Relaxed point defects in Ca2BeN2 (C2/m)

Each is one defect in a periodic cell, named by the atoms that it adds and removes. Nearby atoms may have rearranged, and its site needn't be the most stable one. Unless it was free, the lattice is the bulk crystal's, which may come from another functional.

One N vacancy (Be16Ca32N31, charge +3), loosely relaxed in r2SCAN:
79
Lattice="-10.6784 0 1.0554 -1.7303 0 -11.2319 4.474 -9.4971 -6.1436" pbc="T T T"
N -1.064 -7.183 -14.633
Ca -6.498 -7.092 -13.843
Ca -3.228 -7.101 -13.708
N -3.237 -4.758 -13.391
Ca -8.496 -4.72 -13.219
N -8.599 -7.114 -12.861
Ca 0.244 -6.967 -12.551
Ca -5.127 -4.755 -12.009
Be -2.342 -4.751 -12.031
N -0.562 -4.742 -12.042
Be -7.689 -7.129 -11.506
N -5.927 -7.128 -11.519
Ca -10.473 -2.412 -11.494
Be -7.657 -2.346 -11.475
N -5.882 -2.312 -11.46
N -2.877 0 -10.518
N -2.855 -4.757 -10.446
Be -1.082 -4.768 -10.45
N -8.209 -7.135 -9.919
Be -6.426 -7.122 -9.929
Ca -3.647 -7.078 -9.917
Be -6.43 -2.367 -9.882
Ca -3.654 -2.405 -9.928
N -8.176 -2.306 -9.886
Ca -9.122 -0.001 -9.461
Ca -8.968 -4.749 -9.394
Be -11.8 -0.002 -9.412
N -0.186 -4.777 -9.088
Ca -0.295 -2.407 -8.753
Ca -0.204 -7.122 -8.713
N -5.522 -7.115 -8.569
Ca -5.918 -0.002 -8.569
N -5.54 -2.317 -8.49
Ca -5.604 -4.745 -8.22
Ca -2.414 0 -8.217
Ca -2.296 -4.779 -8.128
N -10.945 -0.002 -8.03
N -2.334 -7.16 -7.755
N -2.396 -2.382 -7.772
Ca -7.615 -7.101 -7.589
Ca -7.705 -2.401 -7.567
N -7.71 -4.744 -7.248
N -7.784 -0.003 -7.183
Ca 1.078 -4.746 -6.921
Be -1.452 -7.154 -6.385
N 0.322 -7.187 -6.37
Ca -4.268 -7.088 -6.407
Ca -4.231 -2.539 -6.409
Be -1.487 -2.369 -6.416
N 0.276 -2.375 -6.429
N -5.035 -4.76 -5.899
Be -6.815 -4.748 -5.888
Ca -9.922 -0.004 -5.902
Be -7.329 -0.002 -5.76
N -1.971 -7.195 -4.796
Be -0.225 -7.134 -4.792
Ca 2.55 -7.095 -4.843
N -2.007 -2.364 -4.829
Be -0.224 -2.38 -4.839
Ca -2.762 -4.751 -4.308
N -7.327 -4.741 -4.302
Be -5.555 -4.733 -4.307
N -7.409 -0.001 -4.23
Ca -2.555 -0.002 -4.249
Be -5.856 -0.001 -4.074
Ca -8.122 -2.42 -3.774
N 0.682 -2.386 -3.48
N -4.646 -0.001 -3.187
Ca 0.597 -4.753 -3.13
N -4.658 -4.723 -2.946
Ca -4.68 -2.378 -2.572
Ca -1.411 -2.401 -2.499
N -1.465 -0.001 -2.194
Ca -10.007 -0.002 -2.074
Ca -6.752 -0.003 -1.738
N -6.81 -2.34 -1.612
Be -0.564 -0.001 -0.844
Ca -3.245 -0.002 -0.703
N -9.482 -0.002 0.254

One N vacancy (Be16Ca32N31, charge +1), relaxed in r2SCAN:
79
Lattice="-10.6784 0 1.0554 -1.7303 0 -11.2319 4.474 -9.4971 -6.1436" pbc="T T T"
N -1.075 -7.152 -14.667
Ca -6.489 -7.109 -13.836
Ca -3.211 -7.112 -13.726
N -3.242 -4.753 -13.393
Ca -8.508 -4.734 -13.227
N -8.589 -7.107 -12.864
Ca 0.237 -7.016 -12.541
Ca -5.13 -4.749 -12.011
Be -2.349 -4.748 -12.033
N -0.573 -4.731 -12.04
Be -7.688 -7.119 -11.506
N -5.92 -7.122 -11.513
Ca -10.469 -2.383 -11.486
Be -7.679 -2.367 -11.491
N -5.906 -2.362 -11.481
Be -1.09 -4.754 -10.453
N -2.89 -0.002 -10.462
N -2.864 -4.755 -10.45
N -8.206 -7.12 -9.919
Be -6.432 -7.122 -9.925
Ca -3.653 -7.11 -9.929
Be -6.441 -2.356 -9.898
Ca -3.665 -2.385 -9.929
N -8.204 -2.347 -9.904
Ca -8.982 -4.742 -9.404
Be -11.801 -0.002 -9.387
Ca -9.051 -0.002 -9.434
N -0.195 -4.763 -9.092
Ca -0.238 -7.125 -8.725
Ca -0.285 -2.391 -8.745
N -5.536 -7.122 -8.564
N -5.55 -2.347 -8.524
Ca -5.609 -4.747 -8.216
Ca -5.707 -0.001 -8.244
Ca -2.357 -0.001 -8.15
Ca -2.305 -4.767 -8.137
N -10.918 -0.002 -8.022
N -2.361 -7.136 -7.766
N -2.385 -2.392 -7.775
Ca -7.639 -7.111 -7.595
Ca -7.687 -2.389 -7.584
N -7.716 -4.746 -7.25
N -7.778 -0.001 -7.197
Ca 1.075 -4.751 -6.923
Ca -4.264 -7.113 -6.4
Be -1.474 -7.134 -6.401
N 0.299 -7.138 -6.391
Ca -4.237 -2.489 -6.401
Be -1.484 -2.381 -6.415
N 0.284 -2.377 -6.422
Be -6.823 -4.751 -5.89
N -5.047 -4.769 -5.898
Ca -9.772 -0.002 -5.888
Be -7.105 -0.002 -5.802
N -1.999 -7.154 -4.814
Be -0.236 -7.144 -4.808
Ca 2.54 -7.118 -4.843
N -2.001 -2.38 -4.828
Be -0.229 -2.379 -4.834
Ca -2.774 -4.757 -4.315
N -7.338 -4.746 -4.308
Be -5.562 -4.747 -4.31
Be -5.679 -0.002 -4.252
Ca -2.683 -0.001 -4.26
N -7.354 -0.002 -4.25
Ca -8.129 -2.39 -3.785
N 0.668 -2.377 -3.473
Ca 0.593 -4.751 -3.126
N -4.668 -4.739 -2.95
N -4.685 -0.002 -3.031
Ca -4.715 -2.376 -2.583
Ca -1.435 -2.388 -2.503
N -1.506 0 -2.166
Ca -10.043 -0.001 -2.049
Ca -6.767 -0.002 -1.915
N -6.835 -2.365 -1.624
Be -0.613 0 -0.806
Ca -3.36 -0.001 -0.739
N -9.525 0 0.269

One N vacancy (Be16Ca32N31, charge -1, atomic moments summing to 0.6 μB), loosely relaxed in r2SCAN:
79
Lattice="-10.6784 0 1.0554 -1.7303 0 -11.2319 4.474 -9.4971 -6.1436" pbc="T T T"
N 1.608 -9.496 -16.668
Ca -4.508 -9.496 -15.51
N -1.067 -7.186 -14.666
Ca -6.461 -7.109 -13.856
Ca -3.164 -7.131 -13.648
N -3.231 -4.753 -13.402
Ca -8.515 -4.748 -13.242
N -8.556 -7.093 -12.9
Ca 0.256 -7.033 -12.515
N -0.564 -4.687 -12.051
Ca -5.124 -4.724 -12.026
Be -2.341 -4.728 -12.037
Be -7.681 -7.099 -11.53
N -5.917 -7.096 -11.535
Ca -10.478 -2.375 -11.503
Be -7.677 -2.38 -11.471
N -5.912 -2.36 -11.472
N -2.864 -4.688 -10.459
Be -1.085 -4.746 -10.466
Ca -3.605 -7.12 -9.963
N -8.194 -7.075 -9.937
Be -6.423 -7.084 -9.947
Ca -3.662 -2.353 -9.931
N -8.198 -2.338 -9.876
Be -6.438 -2.322 -9.876
Ca -8.971 -4.717 -9.404
Be -11.784 -0.001 -9.44
N -0.19 -4.766 -9.104
Ca -0.288 -7.138 -8.764
Ca -0.261 -2.388 -8.765
N -5.536 -7.097 -8.585
N -5.537 -2.321 -8.519
Ca -5.553 -9.495 -8.288
Ca -5.595 -4.732 -8.215
Ca -2.309 -4.748 -8.153
Ca -2.352 -0.001 -8.179
N -10.908 0 -8.069
Ca -5.648 -0.007 -7.971
N -2.356 -2.405 -7.809
N -2.369 -7.105 -7.744
Ca -7.639 -7.117 -7.629
Ca -7.63 -2.375 -7.503
N -7.707 -4.75 -7.257
N -7.84 -0.003 -7.119
Ca 1.079 -4.776 -6.936
Ca -4.275 -7.126 -6.42
Be -1.473 -7.117 -6.387
N 0.292 -7.141 -6.389
Ca -4.222 -2.461 -6.366
Be -1.474 -2.397 -6.443
N 0.291 -2.401 -6.445
Be -6.817 -4.778 -5.893
N -5.038 -4.814 -5.908
Ca -9.802 -0.001 -5.866
Be -7.181 0.001 -5.678
Be -0.213 -2.416 -4.857
N -1.996 -7.162 -4.793
Be -0.236 -7.184 -4.793
Ca 2.541 -7.145 -4.831
N -1.984 -2.428 -4.85
N -7.34 -4.81 -4.316
Be -5.558 -4.754 -4.323
Ca -2.767 -4.784 -4.312
Ca -2.771 -0.008 -4.311
Be -5.783 -0.005 -4.208
N -7.556 -0.002 -4.104
Ca -8.077 -2.382 -3.815
N 0.675 -2.404 -3.495
Ca 0.617 -4.771 -3.129
N -4.665 -4.732 -2.96
N -4.746 0 -2.978
Ca -4.76 -2.359 -2.615
Ca -1.429 -2.385 -2.542
N -1.511 -0.002 -2.223
Ca -6.814 -0.001 -1.848
N -6.841 -2.391 -1.597
Be -0.603 -0.002 -0.868
Ca -3.373 -0.001 -0.765
N -9.513 -0.003 0.202

One N vacancy (Be16Ca32N31, charge +2, atomic moments summing to 0.3 μB), relaxed in r2SCAN:
79
Lattice="-10.6784 0 1.0554 -1.7303 0 -11.2319 4.474 -9.4971 -6.1436" pbc="T T T"
N -1.08 -7.163 -14.649
Ca -6.499 -7.098 -13.852
Ca -3.233 -7.101 -13.72
N -3.239 -4.75 -13.393
Ca -8.507 -4.731 -13.222
N -8.593 -7.113 -12.868
Ca 0.245 -6.996 -12.554
Ca -5.126 -4.752 -12.011
Be -2.347 -4.749 -12.032
N -0.569 -4.737 -12.04
Be -7.688 -7.124 -11.511
N -5.923 -7.127 -11.521
Ca -10.468 -2.399 -11.49
Be -7.673 -2.36 -11.482
N -5.9 -2.344 -11.469
Be -1.088 -4.765 -10.451
N -2.883 0.001 -10.485
N -2.862 -4.761 -10.448
N -8.207 -7.132 -9.924
Be -6.427 -7.124 -9.931
Ca -3.646 -7.095 -9.924
Be -6.441 -2.355 -9.889
Ca -3.664 -2.395 -9.933
N -8.199 -2.335 -9.897
Ca -8.977 -4.749 -9.403
Be -11.799 -0.003 -9.399
Ca -9.08 0 -9.447
N -0.191 -4.773 -9.091
Ca -0.297 -2.404 -8.762
Ca -0.22 -7.121 -8.712
N -5.525 -7.119 -8.573
N -5.553 -2.339 -8.507
N 2.986 -9.496 -8.322
Ca -5.765 -0.003 -8.337
Ca -5.613 -4.744 -8.221
Ca -2.379 -0.003 -8.183
Ca -2.299 -4.772 -8.133
N -10.927 -0.004 -8.027
N -2.349 -7.147 -7.764
N -2.391 -2.389 -7.779
Ca -7.62 -7.106 -7.595
Ca -7.703 -2.401 -7.578
N -7.715 -4.749 -7.25
N -7.783 -0.002 -7.184
Ca 1.077 -4.747 -6.919
N 0.306 -7.158 -6.38
Ca -4.265 -7.105 -6.402
Be -1.467 -7.14 -6.394
Ca -4.234 -2.498 -6.405
Be -1.484 -2.377 -6.423
N 0.281 -2.372 -6.432
N -5.041 -4.763 -5.899
Be -6.82 -4.75 -5.891
Ca -9.856 0.001 -5.907
Be -7.232 -0.002 -5.777
N -1.993 -7.165 -4.808
Be -0.236 -7.145 -4.8
Ca 2.538 -7.102 -4.844
N -2.002 -2.37 -4.835
Be -0.224 -2.376 -4.842
Ca -2.772 -4.753 -4.312
N -7.334 -4.739 -4.307
Be -5.56 -4.737 -4.311
Ca -2.621 -0.004 -4.255
N -7.345 -0.003 -4.237
Be -5.747 -0.002 -4.153
Ca -8.124 -2.408 -3.778
N 0.677 -2.379 -3.482
Ca 0.596 -4.756 -3.13
N -4.658 -0.001 -3.081
N -4.666 -4.729 -2.95
Ca -4.693 -2.379 -2.571
Ca -1.419 -2.392 -2.504
Ca -10.032 0 -2.061
Ca -6.744 -0.002 -1.825
N -6.823 -2.353 -1.62
Be -0.593 0 -0.822
Ca -3.309 -0.003 -0.72
N -9.506 -0.003 0.261

One N vacancy (Be16Ca32N31, charge -2, atomic moments summing to 0.3 μB), relaxed in r2SCAN:
79
Lattice="-10.6784 0 1.0554 -1.7303 0 -11.2319 4.474 -9.4971 -6.1436" pbc="T T T"
N 1.619 -9.494 -16.706
Be -7.304 -9.493 -15.619
N -1.061 -7.207 -14.648
N -6.442 -9.496 -14.238
Ca -1.166 -9.496 -13.953
Ca -6.457 -7.108 -13.86
Ca -3.143 -7.135 -13.604
N -3.233 -4.755 -13.404
Ca -8.513 -4.748 -13.262
N -3.403 -9.493 -13.229
N -8.563 -7.092 -12.909
Ca 0.247 -7.015 -12.485
N -0.56 -4.673 -12.058
Ca -5.125 -4.718 -12.023
Be -2.339 -4.722 -12.041
Be -2.746 -9.463 -11.758
Be -7.682 -7.1 -11.544
N -5.922 -7.078 -11.548
Ca -10.483 -2.371 -11.514
Be -7.668 -2.386 -11.461
N -5.907 -2.355 -11.456
N -2.861 -4.663 -10.466
Be -1.08 -4.748 -10.472
Be -6.421 -7.069 -9.96
Ca -3.583 -7.126 -9.977
N -8.193 -7.046 -9.953
N -8.193 -2.332 -9.861
Be -6.437 -2.297 -9.854
Ca -3.673 -2.339 -9.932
Ca -8.96 -4.701 -9.397
Ca -8.952 -0.004 -9.336
N -0.186 -4.768 -9.108
Ca -0.304 -7.148 -8.773
Ca -0.248 -2.388 -8.775
N -5.535 -7.092 -8.598
N -5.532 -2.302 -8.498
Ca -5.597 -4.733 -8.224
Ca -2.308 -4.74 -8.171
Ca -2.358 0 -8.199
Ca -2.352 -9.494 -7.98
N -2.349 -2.398 -7.821
Ca -7.641 -7.122 -7.653
N -2.368 -7.088 -7.73
Ca -7.611 -2.367 -7.453
N -7.709 -4.751 -7.261
Ca 1.079 -4.782 -6.931
Be -1.468 -2.391 -6.456
N 0.293 -2.418 -6.46
Ca -4.282 -7.132 -6.422
Be -1.469 -7.112 -6.376
N 0.293 -7.146 -6.374
Ca -4.21 -2.495 -6.344
Be -6.815 -4.792 -5.9
N -5.037 -4.833 -5.92
Ca -9.829 -0.003 -5.849
N -1.98 -2.458 -4.865
Be -0.207 -2.443 -4.873
N -1.991 -7.172 -4.777
Be -0.234 -7.205 -4.772
Ca 2.532 -7.159 -4.842
N -7.335 -4.839 -4.324
Ca -2.751 -4.802 -4.311
Be -5.553 -4.747 -4.333
Ca -2.8 -0.009 -4.322
Be -5.763 -0.001 -4.225
N -7.674 0 -4.036
Ca -8.053 -2.372 -3.833
N 0.677 -2.422 -3.509
Ca 0.612 -4.779 -3.135
N -4.658 -4.728 -2.969
N -4.755 -0.002 -2.939
Ca -1.428 -2.389 -2.564
Ca -4.77 -2.346 -2.63
N -1.507 -0.008 -2.26
Ca -9.998 -0.007 -2.199
N -6.835 -2.402 -1.583
Be -0.594 -0.009 -0.909
Ca -3.378 0 -0.784
N -9.507 -0.006 0.162

One Ca vacancy (Be16Ca31N32, charge -2), relaxed in r2SCAN:
79
Lattice="-10.6784 0 1.0554 -1.7303 0 -11.2319 4.474 -9.4971 -6.1436" pbc="T T T"
N -1.004 -6.93 -14.781
Ca -6.438 -7.165 -13.752
Ca -3.021 -7.223 -13.799
N -3.256 -4.78 -13.378
Ca -8.549 -4.792 -13.217
N -8.576 -7.163 -12.842
Ca 0.115 -7.246 -12.672
Ca -5.134 -4.766 -12.002
Be -2.358 -4.773 -12.02
N -0.583 -4.736 -12.013
N -5.903 -2.391 -11.559
Be -7.721 -7.143 -11.463
Ca -10.456 -2.353 -11.458
Be -7.677 -2.39 -11.521
N -5.941 -7.115 -11.447
N -2.839 0 -10.515
N -2.872 -4.762 -10.439
Be -1.103 -4.728 -10.435
Be -6.382 -2.417 -9.962
Ca -3.659 -2.368 -9.964
N -8.227 -7.119 -9.873
Be -6.463 -7.127 -9.878
Ca -3.672 -7.139 -9.928
N -8.178 -2.361 -9.942
Ca -9.005 -4.738 -9.393
Be -11.762 0 -9.424
Ca -8.911 0 -9.327
N -0.22 -4.711 -9.069
Ca -0.289 -7.113 -8.76
Ca -0.235 -2.331 -8.666
N -5.479 -2.567 -8.639
N -5.561 -7.15 -8.526
Ca -5.604 -4.809 -8.174
Ca -2.475 0 -8.217
Ca -2.346 -4.705 -8.129
N -10.909 0.001 -8.048
N -2.391 -7.085 -7.779
N -2.373 -2.334 -7.753
Ca -7.496 -2.273 -7.657
Ca -7.694 -7.13 -7.573
N -7.73 -4.716 -7.235
N -7.8 0 -7.16
Ca 1.057 -9.496 -6.873
Ca 1.069 -4.732 -6.916
N 0.302 -7.107 -6.47
Ca -4.359 -2.251 -6.53
Ca -4.251 -7.144 -6.368
Be -1.472 -7.108 -6.432
Be -1.518 -2.354 -6.374
N 0.262 -2.384 -6.36
N -5.057 -4.761 -5.869
Be -6.833 -4.723 -5.876
Be -6.772 0 -5.906
Ca -9.615 -0.001 -5.811
N -5.036 -0.001 -5.741
N -1.973 -7.137 -4.853
Be -0.177 -7.08 -4.873
Ca 2.545 -7.128 -4.877
N -2.024 -2.378 -4.784
Be -0.259 -2.37 -4.791
Be -5.577 -4.77 -4.292
Ca -2.799 -4.762 -4.305
N -7.347 -4.735 -4.294
Ca -2.873 0.001 -4.307
N -7.371 0 -4.24
Be -5.617 -0.002 -4.211
Ca -8.146 -2.358 -3.786
N 0.643 -2.347 -3.44
Ca 0.599 -4.686 -3.086
N -4.693 -4.787 -2.926
N -4.718 -0.002 -2.84
Ca -4.765 -2.386 -2.617
Ca -1.489 -2.37 -2.486
N -1.529 -0.001 -2.171
Ca -10.097 0 -2.079
Ca -6.827 0 -1.918
N -6.866 -2.411 -1.636
Be -0.608 0 -0.834
N -9.497 -0.001 0.214

One Ca vacancy (Be16Ca31N32, charge -1, atomic moments summing to 0.7 μB), loosely relaxed in r2SCAN:
79
Lattice="-10.6784 0 1.0554 -1.7303 0 -11.2319 4.474 -9.4971 -6.1436" pbc="T T T"
Ca -4.482 -9.496 -15.583
N -1.047 -6.949 -14.759
Ca 2.015 -9.496 -14.334
Ca -6.471 -7.145 -13.776
Ca -3.079 -7.147 -13.804
N -3.259 -4.764 -13.38
Ca -8.559 -4.78 -13.219
N -8.589 -7.156 -12.845
Ca 0.105 -7.232 -12.67
Ca -5.167 -9.496 -11.966
Ca -5.136 -4.765 -12.007
Be -2.361 -4.764 -12.02
N -0.586 -4.746 -12.01
Be -7.725 -7.156 -11.471
N -5.933 -7.156 -11.469
Ca -10.462 -2.375 -11.462
Be -7.685 -2.379 -11.52
N -5.912 -2.385 -11.542
N -2.793 0.001 -10.477
N -2.883 -4.751 -10.439
Be -1.111 -4.736 -10.433
Be -6.405 -2.401 -9.951
Ca -3.678 -2.361 -9.951
N -8.215 -7.139 -9.879
Be -6.454 -7.146 -9.89
Ca -3.668 -7.121 -9.932
N -8.201 -2.348 -9.941
Ca -9.016 -4.758 -9.412
Be -11.727 -0.001 -9.394
N -0.222 -4.723 -9.069
Ca -0.281 -7.11 -8.745
Ca -0.27 -2.355 -8.688
N -5.521 -2.55 -8.615
N -5.55 -7.152 -8.538
Ca -5.617 -9.495 -8.193
Ca -5.609 -4.804 -8.178
Ca -2.352 -4.718 -8.132
N -10.839 -0.003 -8.017
N -2.392 -7.102 -7.784
N -2.386 -2.339 -7.757
Ca -7.548 -2.351 -7.661
Ca -7.676 -7.126 -7.579
N -7.737 -4.731 -7.237
N -7.704 -0.001 -7.152
Ca 1.067 -4.735 -6.917
N 0.294 -7.115 -6.455
Ca -4.373 -2.263 -6.526
Ca -4.26 -7.124 -6.374
Be -1.479 -7.118 -6.432
Be -1.521 -2.341 -6.384
N 0.272 -2.34 -6.382
N -5.058 -4.75 -5.87
Be -6.834 -4.732 -5.879
Be -6.71 0 -5.866
N -5.018 0 -5.743
N -1.995 -7.148 -4.854
Be -0.199 -7.097 -4.864
Ca 2.528 -7.135 -4.858
N -2.01 -2.36 -4.793
Be -0.249 -2.351 -4.803
Be -5.583 -4.761 -4.292
N -7.355 -4.747 -4.298
Ca -2.813 -4.74 -4.322
N -7.365 -0.001 -4.284
Ca -2.843 -0.003 -4.309
Be -5.586 0 -4.208
Ca -8.141 -2.382 -3.786
N 0.654 -2.343 -3.451
Ca 0.602 -4.693 -3.088
N -4.697 -4.775 -2.926
N -4.706 0.001 -2.848
Ca -4.751 -2.385 -2.601
Ca -1.476 -2.37 -2.491
N -1.512 0.001 -2.138
Ca -6.823 -0.001 -1.935
N -6.865 -2.394 -1.641
Be -0.584 0 -0.802
Ca -3.417 -0.004 -0.723
N -9.455 -0.002 0.246

One Be vacancy (Be15Ca32N32, charge -2), relaxed in r2SCAN:
79
Lattice="-10.6784 0 1.0554 -1.7303 0 -11.2319 4.474 -9.4971 -6.1436" pbc="T T T"
N 1.235 -9.495 -16.61
Ca -4.745 -9.493 -15.593
N -1.114 -7.12 -14.698
Ca -6.468 -7.175 -13.829
Ca -3.234 -7.185 -13.764
N -3.257 -4.76 -13.386
Ca -8.525 -4.783 -13.228
N -8.592 -7.153 -12.871
Ca 0.215 -7.156 -12.542
N -0.52 -9.496 -11.951
Ca -5.149 -4.763 -12.02
Be -2.366 -4.77 -12.026
N -0.591 -4.779 -12.027
Ca -5.054 -9.496 -11.937
Be -7.692 -7.14 -11.508
N -5.925 -7.059 -11.486
Ca -10.492 -2.35 -11.505
Be -7.719 -2.416 -11.504
N -5.957 -2.44 -11.492
N -2.879 -4.752 -10.443
Be -1.105 -4.754 -10.448
Ca -3.724 -2.344 -9.961
N -8.223 -7.118 -9.916
Be -6.446 -7.077 -9.917
Ca -3.661 -7.115 -9.92
N -8.254 -2.4 -9.928
Be -6.483 -2.394 -9.913
Ca -9.003 -4.755 -9.405
N -0.211 -4.74 -9.091
Ca -0.272 -7.121 -8.712
Ca -0.269 -2.322 -8.741
N -5.555 -7.085 -8.56
N -5.588 -2.381 -8.554
Ca -2.179 -0.005 -8.383
N 2.994 -9.495 -8.28
Ca -5.636 -9.496 -8.225
Ca -5.625 -4.724 -8.185
Ca -5.529 -0.002 -8.204
Ca -2.319 -4.718 -8.139
N -2.387 -7.091 -7.789
N -2.391 -2.35 -7.783
N -10.647 -0.001 -7.73
Ca -7.65 -7.14 -7.585
Ca -7.707 -2.313 -7.619
N -7.734 -4.735 -7.242
N -7.6 -0.001 -7.187
Ca 1.052 -4.736 -6.929
Ca -4.288 -7.152 -6.415
Be -1.513 -7.082 -6.417
N 0.25 -7.064 -6.405
Be -1.488 -2.359 -6.421
N 0.279 -2.44 -6.399
Ca -4.261 -2.338 -6.398
Be -6.84 -4.727 -5.883
N -5.064 -4.72 -5.885
Be -6.748 0 -5.841
Ca 2.479 -7.147 -4.871
N -2.047 -7.097 -4.841
Be -0.276 -7.107 -4.826
N -2.019 -2.381 -4.829
Be -0.242 -2.421 -4.83
N -7.352 -4.747 -4.3
Be -5.578 -4.746 -4.306
Ca -2.799 -4.744 -4.314
Ca -2.802 -0.003 -4.314
N -7.309 -0.001 -4.248
Be -5.557 -0.001 -4.233
Ca -8.135 -2.386 -3.774
N 0.648 -2.412 -3.473
Ca 0.584 -4.774 -3.098
N -4.686 -4.759 -2.947
N -4.675 -0.001 -2.88
Ca -4.743 -2.377 -2.568
Ca -1.448 -2.356 -2.498
Ca -6.834 -0.001 -1.923
N -6.86 -2.408 -1.645
Ca -3.372 -0.005 -0.764
Be -0.518 0 -0.643
N -9.406 -0.002 0.105

One Be vacancy (Be15Ca32N32, charge -1, atomic moments summing to 0.7 μB), relaxed in r2SCAN:
79
Lattice="-10.6784 0 1.0554 -1.7303 0 -11.2319 4.474 -9.4971 -6.1436" pbc="T T T"
N 1.139 -9.494 -16.531
Ca -4.574 -9.495 -15.601
N -1.109 -7.091 -14.7
Ca -3.213 -7.15 -13.756
Ca -6.444 -7.133 -13.84
N -3.258 -4.741 -13.384
Ca -8.532 -4.773 -13.227
N -8.565 -7.161 -12.887
Ca 0.218 -7.156 -12.566
N -0.546 -9.496 -12.027
Ca -5.145 -4.762 -12.011
Be -2.365 -4.762 -12.025
N -0.585 -4.769 -12.028
Be -7.68 -7.154 -11.514
N -5.912 -7.105 -11.49
Be -7.718 -2.405 -11.506
N -5.963 -2.438 -11.5
Ca -10.48 -2.377 -11.45
N -2.877 -4.767 -10.443
Be -1.105 -4.761 -10.448
Ca -3.726 -2.358 -9.964
N -8.214 -7.135 -9.923
Be -6.444 -7.129 -9.908
Ca -3.668 -7.12 -9.919
N -8.25 -2.408 -9.924
Be -6.478 -2.417 -9.917
Ca -8.995 -4.769 -9.405
N -0.212 -4.745 -9.088
Ca -0.244 -2.364 -8.753
Ca -0.279 -7.119 -8.72
N -5.583 -2.411 -8.557
N -5.556 -7.136 -8.542
Ca -2.196 -0.004 -8.377
Ca -5.515 -0.002 -8.273
N 2.983 -9.496 -8.202
Ca -5.624 -4.76 -8.186
Ca -2.325 -4.729 -8.139
N -2.402 -7.117 -7.781
N -2.363 -2.342 -7.799
N -10.611 -0.001 -7.839
Ca -7.665 -7.149 -7.58
Ca -7.684 -2.348 -7.61
N -7.65 -0.001 -7.262
N -7.734 -4.755 -7.24
Ca 1.056 -4.737 -6.92
Ca -4.275 -7.125 -6.359
Be -1.512 -7.093 -6.419
N 0.244 -7.064 -6.413
N 0.293 -2.394 -6.404
Ca -4.256 -2.337 -6.42
Be -1.476 -2.345 -6.428
Be -6.838 -4.735 -5.882
N -5.059 -4.729 -5.885
Be -6.77 0 -5.913
Ca -9.523 0 -5.787
Ca 2.477 -7.133 -4.875
N -2.043 -7.089 -4.837
Be -0.271 -7.083 -4.83
N -2.01 -2.364 -4.837
Be -0.24 -2.37 -4.823
N -7.35 -4.731 -4.3
Be -5.578 -4.739 -4.305
Ca -2.793 -4.731 -4.316
N -7.329 -0.001 -4.326
Be -5.56 0 -4.308
Ca -2.786 -0.002 -4.334
Ca -8.143 -2.382 -3.772
N 0.647 -2.362 -3.456
Ca 0.584 -4.739 -3.098
N -4.687 -4.754 -2.945
N -4.683 0 -2.943
Ca -4.751 -2.378 -2.576
Ca -1.463 -2.348 -2.494
Ca -6.812 -0.001 -2.004
Ca -10.097 0 -1.929
N -6.876 -2.382 -1.638
Ca -3.414 -0.004 -0.743
Be -0.609 0 -0.534
N -9.495 -0.004 0.331

One interstitial N atom (Be16Ca32N33, charge +1, atomic moments summing to 1.3 μB), loosely relaxed in r2SCAN:
81
Lattice="-10.6784 0 1.0554 -1.7303 0 -11.2319 4.474 -9.4971 -6.1436" pbc="T T T"
N 1.58 -9.49 -16.55
N -1.092 -7.113 -14.703
Ca -1.163 -9.473 -14.3
Ca -6.495 -7.146 -13.79
Ca -3.218 -7.126 -13.76
N -3.277 -9.476 -13.352
N -3.24 -4.753 -13.328
Ca -8.571 -4.756 -13.206
N -8.602 -7.131 -12.838
Ca 0.203 -7.132 -12.524
Be -2.187 -4.756 -12.162
N -0.53 -4.757 -12.088
Be -2.379 -9.487 -11.993
N -0.6 -9.484 -11.994
Ca -5.249 -4.757 -12.027
Be -7.711 -7.133 -11.473
N -5.943 -7.137 -11.466
Ca -10.476 -2.381 -11.466
Be -7.71 -2.381 -11.473
N -5.943 -2.378 -11.465
N -2.698 -4.763 -10.529
Be -0.86 -4.758 -10.512
Be -6.473 -7.158 -9.877
Ca -3.738 -7.24 -9.88
N -8.236 -7.136 -9.887
N -3.796 -4.758 -9.864
N -8.236 -2.377 -9.888
Be -6.473 -2.355 -9.877
Ca -3.738 -2.276 -9.88
Ca -8.848 -4.754 -9.372
Be -11.796 -0.012 -9.358
Ca -9.016 -0.009 -9.388
N -0.162 -4.76 -9.119
Ca -0.257 -7.15 -8.72
Ca -0.253 -2.369 -8.722
N -5.583 -7.194 -8.512
N -5.583 -2.319 -8.511
Ca -5.55 -4.756 -8.193
Ca -2.33 -0.008 -8.096
Ca -2.221 -4.758 -7.979
N -10.9 -0.011 -7.999
N -2.398 -7.112 -7.782
N -2.397 -2.404 -7.783
Ca -7.669 -7.149 -7.558
Ca -7.67 -2.365 -7.558
N -7.704 -4.756 -7.24
Ca 1.124 -4.754 -6.883
Ca -4.295 -7.144 -6.37
Be -1.503 -7.125 -6.416
N 0.265 -7.099 -6.419
Ca -4.295 -2.366 -6.374
Be -1.504 -2.39 -6.416
N 0.264 -2.415 -6.418
Be -6.806 -4.756 -5.882
N -5.041 -4.755 -5.845
Ca -9.64 -0.008 -5.843
N -2.029 -7.113 -4.836
Be -0.251 -7.119 -4.834
Ca 2.545 -7.149 -4.831
N -2.03 -2.401 -4.836
Be -0.252 -2.392 -4.834
N -7.364 -4.76 -4.3
Be -5.594 -4.758 -4.272
Ca -2.852 -4.76 -4.337
N -7.367 -0.025 -4.263
Be -5.591 -0.008 -4.271
Ca -2.812 -0.009 -4.3
Ca -8.132 -2.372 -3.779
N 0.639 -2.398 -3.473
Ca 0.596 -4.756 -3.228
N -4.702 -4.759 -2.905
N -4.695 -0.01 -2.911
Ca -4.767 -2.373 -2.556
Ca -1.485 -2.383 -2.527
N -1.548 -0.034 -2.119
Ca -10.113 -0.038 -2.012
Ca -6.804 -0.009 -1.952
N -6.873 -2.382 -1.605
Ca -3.437 -0.009 -0.753
Be -0.65 -0.025 -0.76
N -9.549 -0.029 0.293
